Relaxed crystal structures

GdNiSn (Pnma), relaxed in PBE:
{"group": "Pnma", "cell": {"a": 7.254, "b": 4.509, "c": 7.703}, "sites": [["Gd", "4c", -0.0158, 0.25, 0.1989], ["Ni", "4c", 0.2009, 0.25, 0.5865], ["Sn", "4c", 0.3148, 0.25, 0.9138]]}

CeNiSn (Pnma), relaxed in PBE:
{"group": "Pnma", "cell": {"a": 7.438, "b": 4.595, "c": 7.548}, "sites": [["Ce", "4c", -0.0216, 0.25, 0.1969], ["Ni", "4c", 0.1993, 0.25, 0.5778], ["Sn", "4c", 0.3173, 0.25, 0.9074]]}

CeNiSn (F-43m), relaxed in PBE:
{"group": "F-43m", "cell": {"a": 6.488}, "sites": [["Ce", "4a", 0, 0, 0], ["Ni", "4c", 0.25, 0.25, 0.25], ["Sn", "4b", 0.5, 0.5, 0.5]]}
